Relaxed structures from a DFT study of the reaction SiH3CH3(g) → SiH3* + CH3* (dissociative adsorption) at two neighbouring atoms of a step's edge (bare Si and bare Si) on otherwise H-covered Si(001)-2×1 with unrebonded SB steps

They can include metastable forms and reference structures, such as a clean host or a free molecule. Learned potentials proposed many of the starting structures, and made any amorphous part.

A slab (CH104Si205, net moment 2 μB), relaxed in r2SCAN+rVV10 with the first 128 atoms held:
310
Lattice="15.3748 0 0 0 30.7495 0 0 0 25" pbc="T T F"
H 1.922 0.789 6
H 5.766 0.789 6
H 9.609 0.789 6
H 13.453 0.789 6
H 1.922 3.055 6
H 5.766 3.055 6
H 9.609 3.055 6
H 13.453 3.055 6
H 1.922 4.633 6
H 5.766 4.633 6
H 9.609 4.633 6
H 13.453 4.633 6
H 1.922 6.899 6
H 5.766 6.899 6
H 9.609 6.899 6
H 13.453 6.899 6
H 1.922 8.476 6
H 5.766 8.476 6
H 9.609 8.476 6
H 13.453 8.476 6
H 1.922 10.742 6
H 5.766 10.742 6
H 9.609 10.742 6
H 13.453 10.742 6
H 1.922 12.32 6
H 5.766 12.32 6
H 9.609 12.32 6
H 13.453 12.32 6
H 1.922 14.586 6
H 5.766 14.586 6
H 9.609 14.586 6
H 13.453 14.586 6
H 1.922 16.164 6
H 5.766 16.164 6
H 9.609 16.164 6
H 13.453 16.164 6
H 1.922 18.43 6
H 5.766 18.43 6
H 9.609 18.43 6
H 13.453 18.43 6
H 1.922 20.007 6
H 5.766 20.007 6
H 9.609 20.007 6
H 13.453 20.007 6
H 1.922 22.273 6
H 5.766 22.273 6
H 9.609 22.273 6
H 13.453 22.273 6
H 1.922 23.851 6
H 5.766 23.851 6
H 9.609 23.851 6
H 13.453 23.851 6
H 1.922 26.117 6
H 5.766 26.117 6
H 9.609 26.117 6
H 13.453 26.117 6
H 1.922 27.695 6
H 5.766 27.695 6
H 9.609 27.695 6
H 13.453 27.695 6
H 1.922 29.961 6
H 5.766 29.961 6
H 9.609 29.961 6
H 13.453 29.961 6
Si 1.922 1.922 6.968
Si 5.766 1.922 6.968
Si 9.609 1.922 6.968
Si 13.453 1.922 6.968
Si 1.922 5.766 6.968
Si 5.766 5.766 6.968
Si 9.609 5.766 6.968
Si 13.453 5.766 6.968
Si 1.922 9.609 6.968
Si 5.766 9.609 6.968
Si 9.609 9.609 6.968
Si 13.453 9.609 6.968
Si 1.922 13.453 6.968
Si 5.766 13.453 6.968
Si 9.609 13.453 6.968
Si 13.453 13.453 6.968
Si 1.922 17.297 6.968
Si 5.766 17.297 6.968
Si 9.609 17.297 6.968
Si 13.453 17.297 6.968
Si 1.922 21.14 6.968
Si 5.766 21.14 6.968
Si 9.609 21.14 6.968
Si 13.453 21.14 6.968
Si 1.922 24.984 6.968
Si 5.766 24.984 6.968
Si 9.609 24.984 6.968
Si 13.453 24.984 6.968
Si 1.922 28.828 6.968
Si 5.766 28.828 6.968
Si 9.609 28.828 6.968
Si 13.453 28.828 6.968
Si 0 1.922 8.327
Si 3.844 1.922 8.327
Si 7.687 1.922 8.327
Si 11.531 1.922 8.327
Si 0 5.766 8.327
Si 3.844 5.766 8.327
Si 7.687 5.766 8.327
Si 11.531 5.766 8.327
Si 0 9.609 8.327
Si 3.844 9.609 8.327
Si 7.687 9.609 8.327
Si 11.531 9.609 8.327
Si 0 13.453 8.327
Si 3.844 13.453 8.327
Si 7.687 13.453 8.327
Si 11.531 13.453 8.327
Si 0 17.297 8.327
Si 3.844 17.297 8.327
Si 7.687 17.297 8.327
Si 11.531 17.297 8.327
Si 0 21.14 8.327
Si 3.844 21.14 8.327
Si 7.687 21.14 8.327
Si 11.531 21.14 8.327
Si 0 24.984 8.327
Si 3.844 24.984 8.327
Si 7.687 24.984 8.327
Si 11.531 24.984 8.327
Si 0 28.828 8.327
Si 3.844 28.828 8.327
Si 7.687 28.828 8.327
Si 11.531 28.828 8.327
Si 0 0.002 9.624
Si 3.844 0.002 9.624
Si 7.687 0.002 9.624
Si 11.531 0.002 9.624
Si 0.001 7.685 9.624
Si 3.844 7.686 9.624
Si 7.689 7.686 9.625
Si 11.53 7.686 9.625
Si 0.001 3.843 9.745
Si 3.843 3.844 9.746
Si 7.688 3.843 9.745
Si 11.53 3.844 9.745
Si 3.861 11.514 9.715
Si 7.672 11.514 9.716
Si 11.547 11.514 9.715
Si 15.357 11.514 9.715
Si 3.861 15.372 9.685
Si 7.663 15.371 9.685
Si 11.554 15.37 9.686
Si 15.357 15.373 9.683
Si 3.878 19.218 9.683
Si 7.654 19.217 9.684
Si 11.565 19.217 9.683
Si 15.34 19.218 9.683
Si 3.864 23.065 9.686
Si 7.667 23.065 9.686
Si 11.551 23.065 9.686
Si 15.355 23.065 9.686
Si 3.861 26.923 9.714
Si 7.67 26.923 9.714
Si 11.548 26.923 9.714
Si 15.358 26.923 9.714
Si 1.922 0.021 10.932
Si 5.766 0.006 10.932
Si 9.609 0.02 10.932
Si 13.453 0.006 10.932
Si 1.922 7.667 10.933
Si 5.766 7.68 10.932
Si 9.609 7.668 10.936
Si 13.454 7.678 10.93
Si 1.921 15.328 10.994
Si 9.607 15.326 10.987
Si 1.922 19.218 10.954
Si 9.609 19.213 10.957
Si 1.922 23.109 10.995
Si 9.609 23.108 10.994
Si 13.454 3.842 11.15
Si 1.921 11.443 11.053
Si 9.609 11.44 11.056
Si 5.767 11.515 11.14
Si 13.452 11.515 11.14
Si 5.763 15.386 11.099
Si 13.457 15.386 11.098
Si 5.766 19.216 11.126
Si 13.453 19.216 11.127
Si 5.765 23.05 11.1
Si 13.453 23.051 11.1
Si 5.765 26.919 11.14
Si 13.453 26.919 11.14
Si 1.922 26.994 11.052
Si 9.609 26.993 11.052
Si 1.922 3.843 11.153
Si 5.766 3.844 11.151
Si 9.609 3.843 11.153
Si 1.92 13.383 12.335
Si 9.607 13.376 12.341
Si 1.922 17.286 12.269
Si 9.61 17.277 12.272
Si 1.922 21.15 12.268
Si 9.609 21.149 12.267
Si 1.922 25.054 12.334
Si 9.609 25.054 12.333
Si 1.922 1.831 12.416
Si 5.766 1.825 12.411
Si 9.609 1.831 12.416
Si 13.453 1.825 12.411
Si 1.923 5.856 12.416
Si 5.766 5.862 12.412
Si 9.608 5.855 12.416
Si 13.455 5.859 12.409
Si 1.922 9.487 12.4
Si 5.766 9.501 12.407
Si 9.609 9.488 12.407
Si 13.455 9.499 12.404
Si 1.922 28.949 12.399
Si 5.766 28.934 12.407
Si 9.609 28.949 12.399
Si 13.453 28.934 12.408
Si 5.761 13.475 12.499
Si 13.457 13.477 12.496
Si 5.767 17.291 12.526
Si 13.452 17.291 12.525
Si 5.766 21.141 12.522
Si 13.453 21.142 12.522
Si 5.765 24.955 12.495
Si 13.453 24.955 12.496
Si -0.001 1.21 13.628
Si 3.845 1.21 13.629
Si 7.687 1.21 13.629
Si 11.532 1.21 13.628
Si 0 6.476 13.628
Si 3.845 6.477 13.629
Si 7.686 6.479 13.631
Si 11.534 6.472 13.625
Si 0.001 8.887 13.624
Si 3.844 8.888 13.624
Si 7.686 8.892 13.628
Si 11.535 8.883 13.62
Si 0.001 29.548 13.624
Si 3.843 29.548 13.624
Si 7.688 29.548 13.624
Si 11.531 29.548 13.624
Si 7.757 13.534 13.74
Si 11.46 13.534 13.731
Si 0.071 13.479 13.773
Si 3.769 13.479 13.772
Si 0.111 17.297 13.762
Si 3.733 17.297 13.762
Si 7.8 17.297 13.765
Si 11.42 17.299 13.766
Si 0.111 21.139 13.761
Si 3.733 21.139 13.761
Si 7.799 21.141 13.76
Si 11.42 21.144 13.76
Si 0.071 24.957 13.768
Si 3.773 24.957 13.768
Si 7.758 24.958 13.768
Si 11.46 24.96 13.768
H 0.088 12.262 14.645
H 3.749 12.261 14.643
H 0.087 26.174 14.64
H 3.756 26.174 14.64
H 7.775 26.176 14.638
H 11.443 26.179 14.636
H 3.847 1.738 15.025
H 7.684 1.738 15.025
H 11.534 1.738 15.025
H 15.371 1.738 15.025
H 3.847 5.948 15.025
H 7.684 5.949 15.027
H 11.538 5.947 15.023
H 15.371 5.947 15.025
H 0.004 9.418 15.019
H 3.837 9.418 15.019
H 7.684 9.422 15.024
H 11.543 9.397 15.019
Si 0.716 15.388 14.999
Si 3.127 15.387 14.999
Si 8.409 15.389 15.015
Si 10.814 15.387 15.009
Si 0.718 19.218 14.98
Si 3.125 19.218 14.98
Si 8.407 19.222 14.98
Si 10.813 19.225 14.979
Si 0.716 23.049 14.996
Si 3.127 23.049 14.996
Si 8.404 23.052 14.996
Si 10.815 23.053 14.996
H 0.008 29.018 15.019
H 3.836 29.018 15.019
H 7.695 29.018 15.019
H 11.523 29.018 15.019
H 9.756 11.301 15.398
H 0.179 15.406 16.391
H 3.663 15.406 16.391
H 7.86 15.421 16.401
H 11.368 15.402 16.395
H 0.181 19.219 16.373
H 3.662 19.219 16.373
H 7.869 19.222 16.373
H 11.35 19.224 16.372
H 0.18 23.031 16.389
H 3.663 23.031 16.389
H 7.867 23.032 16.388
H 11.351 23.033 16.389
H 12.447 12.231 16.498
Si 10.039 11.724 16.795
H 9.54 13.117 16.952
H 12.222 10.602 17.142
C 11.861 11.63 17.197
H 9.254 10.851 17.707
H 12.05 12.002 18.205
